Relaxed structures: I4/mmm Bi2O2Se(112) on P21/m TiS3(101)

2 cells of Bi2O2Se(112) on 2 of TiS3(101), with [11-1] along [010]; the film is strained by +1.6% and −2.9% in the plane and +0.7% along its normal. The learned potential PET-MAD placed the film on the substrate, for up to three pairs of terminations. DFT then relaxed up to 6 Å on each side of the interface, with the rest of the substrate held and the rest of the film rigid, and the same atoms of each slab alone.

The interface (36 Bi, 36 O, 72 S, 18 Se and 24 Ti atoms), relaxed in r2SCAN+rVV10:
186
Lattice="6.8057 0 0 0 10.6698 0 0 0 60.48" pbc="T T F"
S 0.853 8.018 7.004
S 4.255 8.018 7.004
S 2.556 0.079 7.212
S 5.959 0.079 7.212
S 2.557 3.167 8.034
S 5.96 3.167 8.034
Ti 0.853 1.342 8.329
Ti 4.256 1.342 8.329
S 0.852 6.791 8.634
S 4.255 6.791 8.634
Ti 2.554 8.608 8.706
Ti 5.957 8.608 8.706
S 0.853 10.007 9.792
S 4.255 10.007 9.792
S 2.557 2.26 9.876
S 5.96 2.26 9.876
S 0.85 5.128 11.121
S 4.253 5.128 11.121
S 2.554 7.896 11.295
S 5.957 7.896 11.295
S 2.552 0.507 12.344
S 5.955 0.507 12.344
Ti 0.851 9.359 12.296
Ti 4.253 9.359 12.296
S 0.851 3.922 12.759
S 4.253 3.922 12.759
Ti 2.552 5.74 12.807
Ti 5.955 5.74 12.807
S 0.851 7.191 13.826
S 4.253 7.191 13.826
S 2.552 9.99 13.99
S 5.955 9.99 13.99
S 0.851 2.246 15.198
S 4.253 2.246 15.198
S 2.552 5.045 15.362
S 5.955 5.045 15.362
Ti 0.851 6.496 16.38
Ti 4.253 6.496 16.38
S 2.552 8.314 16.428
S 5.955 8.314 16.428
S 0.851 1.059 16.844
S 4.253 1.059 16.844
Ti 2.552 2.877 16.892
Ti 5.955 2.877 16.892
S 0.851 4.328 17.91
S 4.253 4.328 17.91
S 2.552 7.127 18.074
S 5.955 7.127 18.074
S 0.851 10.053 19.282
S 4.253 10.053 19.282
S 2.552 2.182 19.446
S 5.955 2.182 19.446
Ti 0.851 3.633 20.464
Ti 4.253 3.633 20.464
S 2.552 5.451 20.513
S 5.955 5.451 20.513
S 0.851 8.865 20.928
S 4.253 8.865 20.928
Ti 2.552 0.013 20.976
Ti 5.955 0.013 20.976
S 0.851 1.465 21.994
S 4.253 1.465 21.994
S 2.552 4.264 22.159
S 5.955 4.264 22.159
S 0.851 7.189 23.366
S 4.253 7.189 23.366
S 2.552 9.988 23.53
S 5.955 9.988 23.53
Ti 0.851 0.77 24.549
Ti 4.253 0.77 24.549
S 2.552 2.587 24.597
S 5.955 2.587 24.597
S 0.851 6.002 25.012
S 4.253 6.002 25.012
Ti 2.552 7.82 25.06
Ti 5.955 7.82 25.06
S 0.857 9.277 26.068
S 4.249 9.275 26.071
S 2.55 1.385 26.24
S 5.951 1.396 26.244
S 4.232 4.203 27.6
S 2.553 7.148 27.59
S 5.955 7.151 27.582
S 0.849 4.116 27.679
Ti 0.858 8.622 28.631
Ti 4.252 8.604 28.647
S 5.981 10.398 28.6
S 2.575 10.42 28.713
Ti 2.58 5.163 29.144
Ti 5.931 5.155 29.117
S 4.276 3.366 29.499
S 0.859 3.407 29.613
S 0.843 6.532 30.126
S 4.25 6.501 30.227
S 5.935 9.299 30.337
S 2.552 9.21 30.36
Bi 6.469 0.905 32.761
Bi 6.49 6.224 32.783
Se 4.995 3.536 32.938
O 1.377 2.181 33.121
O 1.397 4.922 33.153
O 1.406 7.526 33.203
Se 4.934 8.867 33.247
O 1.36 10.261 33.203
Bi 3.035 0.872 33.756
Bi 3.062 6.218 33.753
Bi 0.908 3.551 34.788
Bi 0.906 8.883 34.833
Se 6.017 0.898 35.514
O 2.668 2.193 35.546
O 2.676 4.881 35.561
Se 6.037 6.182 35.601
O 2.691 7.522 35.583
O 2.693 10.224 35.569
Bi 4.405 8.857 36.218
Bi 4.374 3.549 36.258
Bi 2.12 0.857 37.382
Bi 2.108 6.224 37.382
O 3.808 2.201 38.095
Se 0.404 3.535 38.101
O 3.808 4.871 38.094
O 3.808 7.536 38.095
Se 0.404 8.87 38.101
O 3.808 10.206 38.094
Bi 5.552 0.865 38.828
Bi 5.552 6.2 38.828
Bi 3.216 3.547 39.879
Bi 3.216 8.882 39.879
Se 1.547 0.868 40.624
O 4.951 2.204 40.617
O 4.952 4.869 40.618
Se 1.547 6.203 40.624
O 4.951 7.539 40.617
O 4.952 10.203 40.618
Bi 6.695 3.533 41.351
Bi 6.695 8.867 41.351
Bi 4.359 0.879 42.402
Bi 4.359 6.214 42.402
O 6.095 2.201 43.141
Se 2.691 3.535 43.147
O 6.095 4.871 43.14
O 6.095 7.536 43.141
Se 2.691 8.87 43.147
O 6.095 10.206 43.14
Bi 1.033 0.865 43.874
Bi 1.033 6.2 43.874
Bi 5.503 3.547 44.925
Bi 5.503 8.882 44.925
Se 3.834 0.868 45.67
O 0.433 2.204 45.663
O 0.433 4.869 45.664
Se 3.834 6.203 45.67
O 0.433 7.539 45.663
O 0.433 10.203 45.664
Bi 2.177 3.533 46.397
Bi 2.177 8.867 46.397
Bi 6.647 0.879 47.449
Bi 6.647 6.214 47.449
O 1.577 2.201 48.187
Se 4.978 3.535 48.193
O 1.576 4.871 48.186
O 1.577 7.536 48.187
Se 4.978 8.87 48.193
O 1.576 10.206 48.186
Bi 3.32 0.865 48.92
Bi 3.32 6.2 48.92
Bi 1.02 3.538 50.036
Bi 1.02 8.873 50.036
Se 6.132 0.869 50.733
O 2.711 2.184 50.717
O 2.711 4.885 50.716
Se 6.132 6.204 50.733
O 2.711 7.519 50.717
O 2.711 10.22 50.716
Bi 4.518 3.537 51.481
Bi 4.518 8.872 51.481
Bi 2.355 0.869 52.52
Bi 2.355 6.204 52.52
O 4.013 2.162 53.115
Se 0.398 3.533 53.115
O 4.015 4.915 53.111
O 4.013 7.496 53.115
Se 0.398 8.868 53.115
O 4.015 10.249 53.111
Bi 5.741 0.87 53.475
Bi 5.741 6.205 53.475

The strained slab of I4/mmm Bi2O2Se(112) alone (36 Bi, 36 O and 18 Se atoms), relaxed in r2SCAN+rVV10:
90
Lattice="6.8057 0 0 0 10.6698 0 0 0 34.56" pbc="T T F"
Bi 6.456 0.857 6.927
Bi 6.455 6.192 6.927
O 1.361 2.149 7.31
Se 4.964 3.523 7.292
O 1.36 4.898 7.309
O 1.36 7.483 7.31
Se 4.964 8.858 7.292
O 1.36 10.233 7.309
Bi 3.023 0.855 7.909
Bi 3.023 6.19 7.909
Bi 0.875 3.524 8.943
Bi 0.875 8.859 8.943
Se 6.026 0.856 9.666
O 2.668 2.172 9.702
O 2.669 4.875 9.702
Se 6.026 6.191 9.666
O 2.668 7.507 9.703
O 2.669 10.209 9.702
Bi 4.371 3.522 10.339
Bi 4.371 8.857 10.339
Bi 2.114 0.859 11.535
Bi 2.114 6.194 11.535
O 3.801 2.187 12.228
Se 0.396 3.521 12.234
O 3.8 4.857 12.227
O 3.801 7.522 12.228
Se 0.396 8.856 12.234
O 3.8 10.192 12.227
Bi 5.544 0.851 12.961
Bi 5.544 6.186 12.961
Bi 3.208 3.533 14.012
Bi 3.208 8.868 14.012
O 4.944 2.19 14.75
O 4.944 7.525 14.75
Se 1.54 0.854 14.757
O 4.944 4.855 14.751
Se 1.54 6.189 14.757
O 4.944 10.19 14.751
Bi 6.688 3.519 15.484
Bi 6.688 8.854 15.484
Bi 4.352 0.866 16.535
Bi 4.352 6.2 16.535
O 6.088 2.187 17.274
Se 2.683 3.521 17.28
O 6.087 4.857 17.273
O 6.088 7.522 17.274
Se 2.683 8.856 17.28
O 6.087 10.192 17.273
Bi 1.026 0.851 18.007
Bi 1.026 6.186 18.007
Bi 5.495 3.533 19.058
Bi 5.495 8.868 19.058
Se 3.827 0.854 19.803
O 0.425 2.19 19.796
O 0.426 4.855 19.797
Se 3.827 6.189 19.803
O 0.425 7.525 19.796
O 0.426 10.19 19.797
Bi 2.169 3.519 20.53
Bi 2.169 8.854 20.53
Bi 6.639 0.866 21.582
Bi 6.639 6.2 21.582
O 1.569 2.187 22.32
Se 4.97 3.521 22.326
O 1.569 4.857 22.319
O 1.569 7.522 22.32
Se 4.97 8.856 22.326
O 1.569 10.192 22.319
Bi 3.313 0.851 23.053
Bi 3.313 6.186 23.053
Bi 1.012 3.525 24.169
Bi 1.012 8.86 24.169
O 2.703 4.872 24.849
O 2.703 10.207 24.849
Se 6.125 0.856 24.866
O 2.703 2.17 24.85
Se 6.125 6.19 24.866
O 2.703 7.505 24.85
Bi 4.511 3.523 25.614
Bi 4.511 8.858 25.614
Bi 2.347 0.855 26.653
Bi 2.347 6.19 26.653
O 4.006 2.148 27.248
Se 0.39 3.519 27.248
O 4.007 4.901 27.244
O 4.006 7.483 27.248
Se 0.39 8.854 27.248
O 4.007 10.236 27.244
Bi 5.733 0.857 27.608
Bi 5.733 6.191 27.608

The interface (36 Bi, 36 O, 72 S, 18 Se and 24 Ti atoms), relaxed in r2SCAN+rVV10:
186
Lattice="6.8057 0 0 0 10.6698 0 0 0 64" pbc="T T F"
S 0.852 8.312 6.845
S 4.255 8.312 6.845
S 0.851 6.827 8.258
S 4.254 6.827 8.258
Ti 2.554 8.596 8.659
Ti 5.956 8.596 8.659
S 0.852 10.064 9.489
S 4.254 10.064 9.489
S 0.846 5.111 10.797
S 4.249 5.111 10.797
S 2.553 7.864 11.031
S 5.955 7.864 11.031
S 2.552 0.485 11.995
S 5.955 0.485 11.995
Ti 0.849 9.354 11.989
Ti 4.252 9.354 11.989
S 0.855 3.904 12.434
S 4.257 3.904 12.434
Ti 2.552 5.718 12.505
Ti 5.955 5.718 12.505
S 0.852 7.164 13.527
S 4.255 7.164 13.527
S 2.552 9.99 13.671
S 5.955 9.99 13.671
S 0.851 2.246 14.879
S 4.253 2.246 14.879
S 2.552 5.045 15.043
S 5.955 5.045 15.043
Ti 0.851 6.496 16.061
Ti 4.253 6.496 16.061
S 2.552 8.314 16.11
S 5.955 8.314 16.11
S 0.851 1.059 16.525
S 4.253 1.059 16.525
Ti 2.552 2.877 16.573
Ti 5.955 2.877 16.573
S 0.851 4.328 17.591
S 4.253 4.328 17.591
S 2.552 7.127 17.755
S 5.955 7.127 17.755
S 0.851 10.053 18.963
S 4.253 10.053 18.963
S 2.552 2.182 19.127
S 5.955 2.182 19.127
Ti 0.851 3.633 20.146
Ti 4.253 3.633 20.146
S 2.552 5.451 20.194
S 5.955 5.451 20.194
S 0.851 8.865 20.609
S 4.253 8.865 20.609
Ti 2.552 0.013 20.657
Ti 5.955 0.013 20.657
S 0.851 1.465 21.675
S 4.253 1.465 21.675
S 2.552 4.264 21.84
S 5.955 4.264 21.84
S 0.851 7.189 23.047
S 4.253 7.189 23.047
S 2.552 9.988 23.212
S 5.955 9.988 23.212
Ti 0.851 0.77 24.23
Ti 4.253 0.77 24.23
S 2.552 2.587 24.278
S 5.955 2.587 24.278
S 0.851 6.002 24.693
S 4.253 6.002 24.693
Ti 2.552 7.82 24.741
Ti 5.955 7.82 24.741
S 0.851 9.271 25.76
S 4.253 9.271 25.76
S 2.552 1.4 25.924
S 5.955 1.4 25.924
S 0.855 4.275 27.169
S 4.241 4.275 27.169
S 2.551 7.13 27.288
S 5.954 7.135 27.279
Ti 0.851 8.596 28.302
Ti 4.252 8.595 28.302
S 2.549 10.403 28.335
S 5.952 10.412 28.403
Ti 5.95 4.944 28.829
S 0.855 3.146 28.869
S 4.242 3.146 28.868
Ti 2.548 4.952 28.852
S 0.843 6.454 29.794
S 4.258 6.456 29.794
S 2.554 9.24 30.007
S 5.956 9.17 30.02
S 5.946 4.257 31.305
S 2.544 4.187 31.413
Ti 0.891 5.704 32.157
Ti 4.236 5.712 32.164
S 2.521 7.507 32.431
S 5.93 7.45 32.708
S 5.968 5.809 33.956
S 2.588 6.182 34.017
Bi 5.078 1.971 36.448
Bi 5.049 7.315 36.486
O 6.783 0.677 36.845
O 6.778 3.272 36.846
Se 3.564 4.619 36.79
O 6.778 8.597 36.836
Se 3.563 9.977 36.833
O 6.766 6.019 36.919
Bi 1.639 1.97 37.448
Bi 1.63 7.3 37.446
Bi 6.3 4.626 38.518
Bi 6.294 9.973 38.473
O 1.278 0.647 39.245
Se 4.631 1.96 39.191
O 1.276 3.281 39.248
Se 4.624 7.295 39.249
O 1.274 8.614 39.243
O 1.282 5.975 39.266
Bi 2.977 4.639 39.912
Bi 2.986 9.958 39.874
Bi 0.723 1.953 41.076
Bi 0.719 7.311 41.076
O 2.41 0.63 41.773
O 2.411 3.295 41.775
Se 5.812 4.629 41.781
O 2.41 5.965 41.773
O 2.411 8.63 41.775
Se 5.812 9.964 41.781
Bi 4.154 1.959 42.508
Bi 4.154 7.294 42.508
Bi 1.818 4.641 43.559
Bi 1.818 9.976 43.559
O 3.554 0.628 44.298
Se 0.15 1.962 44.304
O 3.554 3.298 44.297
O 3.554 5.963 44.298
Se 0.15 7.297 44.304
O 3.554 8.633 44.297
Bi 5.298 4.627 45.031
Bi 5.298 9.961 45.031
Bi 2.962 1.973 46.082
Bi 2.962 7.308 46.082
O 4.698 0.63 46.82
O 4.698 3.295 46.821
Se 1.293 4.629 46.827
O 4.698 5.965 46.82
O 4.698 8.63 46.821
Se 1.293 9.964 46.827
Bi 6.441 1.959 47.554
Bi 6.441 7.294 47.554
Bi 4.106 4.641 48.605
Bi 4.106 9.976 48.605
O 5.842 0.628 49.344
O 5.841 3.298 49.343
O 5.842 5.963 49.344
O 5.841 8.633 49.343
Se 2.437 1.962 49.35
Se 2.437 7.297 49.35
Bi 0.779 4.627 50.077
Bi 0.779 9.961 50.077
Bi 5.249 1.973 51.129
Bi 5.249 7.308 51.129
O 0.179 0.63 51.866
O 0.179 3.295 51.867
Se 3.58 4.629 51.873
O 0.179 5.965 51.866
O 0.179 8.63 51.867
Se 3.58 9.964 51.873
Bi 1.923 1.959 52.6
Bi 1.923 7.294 52.6
Bi 6.428 4.633 53.716
Bi 6.428 9.967 53.716
O 1.314 0.644 54.396
Se 4.735 1.963 54.413
O 1.313 3.278 54.397
O 1.314 5.979 54.396
Se 4.735 7.298 54.413
O 1.313 8.613 54.397
Bi 3.121 4.631 55.161
Bi 3.121 9.966 55.161
Bi 0.958 1.963 56.2
Bi 0.958 7.298 56.2
O 2.618 0.674 56.791
O 2.616 3.256 56.794
Se 5.806 4.627 56.795
O 2.618 6.008 56.791
O 2.616 8.59 56.794
Se 5.806 9.962 56.795
Bi 4.343 1.964 57.155
Bi 4.343 7.299 57.155
